Relaxed crystal structures

Pm6HgSe4 (Cmcm), relaxed in r2SCAN+rVV10:
{"group": "Cmcm", "cell": {"a": 4.147, "b": 13.757, "c": 21.252}, "sites": [["Pm", "4a", 0, 0, 0], ["Pm", "4c", 0, 0.1692, 0.25], ["Pm", "8f", 0, 0.272, 0.585], ["Pm", "8f", 0, 0.4515, 0.1641], ["Hg", "4c", 0, 0.8366, 0.25], ["Se", "8f", 0, 0.0899, 0.1245], ["Se", "8f", 0, 0.3621, 0.0401]]}

Ho6ZnS4 (Cmcm), relaxed in r2SCAN+rVV10:
{"group": "Cmcm", "cell": {"a": 3.857, "b": 12.755, "c": 19.772}, "sites": [["Ho", "4a", 0, 0, 0], ["Ho", "4c", 0, 0.1647, 0.25], ["Ho", "8f", 0, 0.2724, 0.5866], ["Ho", "8f", 0, 0.4535, 0.1631], ["Zn", "4c", 0, 0.8377, 0.25], ["S", "8f", 0, 0.0901, 0.1227], ["S", "8f", 0, 0.3614, 0.0394]]}

Pm6HgS4 (Cmcm), relaxed in r2SCAN+rVV10:
{"group": "Cmcm", "cell": {"a": 4.031, "b": 13.389, "c": 20.631}, "sites": [["Pm", "4a", 0, 0, 0], ["Pm", "4c", 0, 0.1648, 0.25], ["Pm", "8f", 0, 0.2712, 0.5828], ["Pm", "8f", 0, 0.4577, 0.1601], ["Hg", "4c", 0, 0.8391, 0.25], ["S", "8f", 0, 0.0936, 0.1229], ["S", "8f", 0, 0.3632, 0.0398]]}

Ho6HgSe4 (Cmcm), relaxed in r2SCAN+rVV10:
{"group": "Cmcm", "cell": {"a": 4.005, "b": 13.171, "c": 20.492}, "sites": [["Ho", "4a", 0, 0, 0], ["Ho", "4c", 0, 0.1611, 0.25], ["Ho", "8f", 0, 0.2705, 0.5927], ["Ho", "8f", 0, 0.4495, 0.1653], ["Hg", "4c", 0, 0.8337, 0.25], ["Se", "8f", 0, 0.0871, 0.123], ["Se", "8f", 0, 0.3592, 0.0381]]}

Ho6HgS4 (Cmcm), relaxed in r2SCAN+rVV10:
{"group": "Cmcm", "cell": {"a": 3.882, "b": 12.825, "c": 19.842}, "sites": [["Ho", "4a", 0, 0, 0], ["Ho", "4c", 0, 0.1591, 0.25], ["Ho", "8f", 0, 0.2715, 0.5855], ["Ho", "8f", 0, 0.4567, 0.1606], ["Hg", "4c", 0, 0.8384, 0.25], ["S", "8f", 0, 0.0922, 0.1217], ["S", "8f", 0, 0.3618, 0.0392]]}

Pm6ZnSe4 (Cmcm), relaxed in r2SCAN+rVV10:
{"group": "Cmcm", "cell": {"a": 4.105, "b": 13.728, "c": 21.241}, "sites": [["Pm", "4a", 0, 0, 0], ["Pm", "4c", 0, 0.1737, 0.25], ["Pm", "8f", 0, 0.2741, 0.5856], ["Pm", "8f", 0, 0.4469, 0.1666], ["Zn", "4c", 0, 0.8348, 0.25], ["Se", "8f", 0, 0.0869, 0.1256], ["Se", "8f", 0, 0.3614, 0.0406]]}

Ho6ZnSe4 (Cmcm), relaxed in r2SCAN+rVV10:
{"group": "Cmcm", "cell": {"a": 3.975, "b": 13.118, "c": 20.434}, "sites": [["Ho", "4a", 0, 0, 0], ["Ho", "4c", 0, 0.1694, 0.25], ["Ho", "8f", 0, 0.2714, 0.5938], ["Ho", "8f", 0, 0.445, 0.1675], ["Zn", "4c", 0, 0.8337, 0.25], ["Se", "8f", 0, 0.0846, 0.1243], ["Se", "8f", 0, 0.3583, 0.038]]}

Pm6ZnS4 (Cmcm), relaxed in r2SCAN+rVV10:
{"group": "Cmcm", "cell": {"a": 4.005, "b": 13.341, "c": 20.561}, "sites": [["Pm", "4a", 0, 0, 0], ["Pm", "4c", 0, 0.1706, 0.25], ["Pm", "8f", 0, 0.2724, 0.5833], ["Pm", "8f", 0, 0.4548, 0.1627], ["Zn", "4c", 0, 0.8384, 0.25], ["S", "8f", 0, 0.092, 0.1238], ["S", "8f", 0, 0.363, 0.0403]]}
